Relaxed crystal structures

NaB3As (P-3m1), relaxed in r2SCAN:
{"group": "P-3m1", "cell": {"a": 4.915, "c": 6.756}, "sites": [["Na", "2d", "1/3", "2/3", 0.6914], ["As", "2d", "1/3", "2/3", 0.2458], ["B", "6i", 0.117, -0.117, 0.1054]]}

Na2SiB3 (R-3m), relaxed in r2SCAN:
{"group": "R-3m", "cell": {"a": 5.023, "c": 24.265}, "sites": [["Na", "6c", 0, 0, 0.389], ["Na", "6c", 0, 0, 0.1336], ["Si", "6c", 0, 0, 0.2646], ["B", "18h", -0.1166, 0.1166, 0.0296]]}

NaLiSiB3 (R-3m), relaxed in r2SCAN:
{"group": "R-3m", "cell": {"a": 4.857, "c": 24.513}, "sites": [["Li", "6c", 0, 0, 0.3682], ["Na", "6c", 0, 0, 0.1318], ["Si", "6c", 0, 0, 0.2616], ["B", "18h", -0.1191, 0.1191, 0.0297]]}

Na2LiSi2B6 (P-3m1), relaxed in r2SCAN:
{"group": "P-3m1", "cell": {"a": 4.953, "c": 13.542}, "sites": [["Li", "2c", 0, 0, 0.2771], ["Na", "2d", "1/3", "2/3", 0.93], ["Na", "2d", "1/3", "2/3", 0.4396], ["Si", "2c", 0, 0, 0.0865], ["Si", "2d", "1/3", "2/3", 0.6742], ["B", "6i", 0.2167, -0.2167, 0.1477], ["B", "6i", 0.4518, -0.4518, 0.254]]}

Na3Si2B6 (P-3m1), relaxed in r2SCAN:
{"group": "P-3m1", "cell": {"a": 5.036, "c": 13.428}, "sites": [["Na", "2c", 0, 0, 0.308], ["Na", "2d", "1/3", "2/3", 0.9299], ["Na", "2d", "1/3", "2/3", 0.441], ["Si", "2c", 0, 0, 0.0875], ["Si", "2d", "1/3", "2/3", 0.6789], ["B", "6i", 0.2175, -0.2175, 0.146], ["B", "6i", 0.45, -0.45, 0.2526]]}

Li2SiB3 (R-3m), relaxed in r2SCAN:
{"group": "R-3m", "cell": {"a": 4.83, "c": 22.023}, "sites": [["Li", "6c", 0, 0, 0.3726], ["Li", "6c", 0, 0, 0.1306], ["Si", "6c", 0, 0, 0.2532], ["B", "18h", -0.1198, 0.1198, 0.033]]}

Na3LiSi3B9 (R-3m), relaxed in r2SCAN:
{"group": "R-3m", "cell": {"a": 4.991, "c": 56.577}, "sites": [["Li", "6c", 0, 0, 0.4466], ["Na", "6c", 0, 0, 0.3003], ["Na", "6c", 0, 0, 0.0653], ["Na", "6c", 0, 0, 0.1809], ["Si", "6c", 0, 0, 0.3595], ["Si", "6c", 0, 0, 0.4011], ["Si", "6c", 0, 0, 0.125], ["B", "18h", 0.1162, -0.1162, 0.0126], ["B", "18h", 0.5503, -0.5503, 0.0826], ["B", "18h", 0.7846, -0.7846, 0.108]]}

NaLiSiB3 (P63mc), relaxed in r2SCAN:
{"group": "P6_3mc", "cell": {"a": 4.842, "c": 16.431}, "sites": [["Li", "2a", 0, 0, 0.0518], ["Li", "2b", "1/3", "2/3", 0.4485], ["Na", "2b", "1/3", "2/3", 0.195], ["Na", "2b", "1/3", "2/3", 0.8027], ["Si", "2a", 0, 0, 0.8923], ["Si", "2b", "1/3", "2/3", 0.6075], ["B", "6c", 0.4527, -0.4527, 0.0443], ["B", "6c", 0.214, -0.214, 0.9555]]}

NaLiSiB3 (P-3m1), relaxed in r2SCAN:
{"group": "P-3m1", "cell": {"a": 4.828, "c": 8.288}, "sites": [["Li", "2d", "1/3", "2/3", 0.9203], ["Na", "2d", "1/3", "2/3", 0.5973], ["Si", "2d", "1/3", "2/3", 0.2168], ["B", "6i", 0.1185, -0.1185, 0.0903]]}
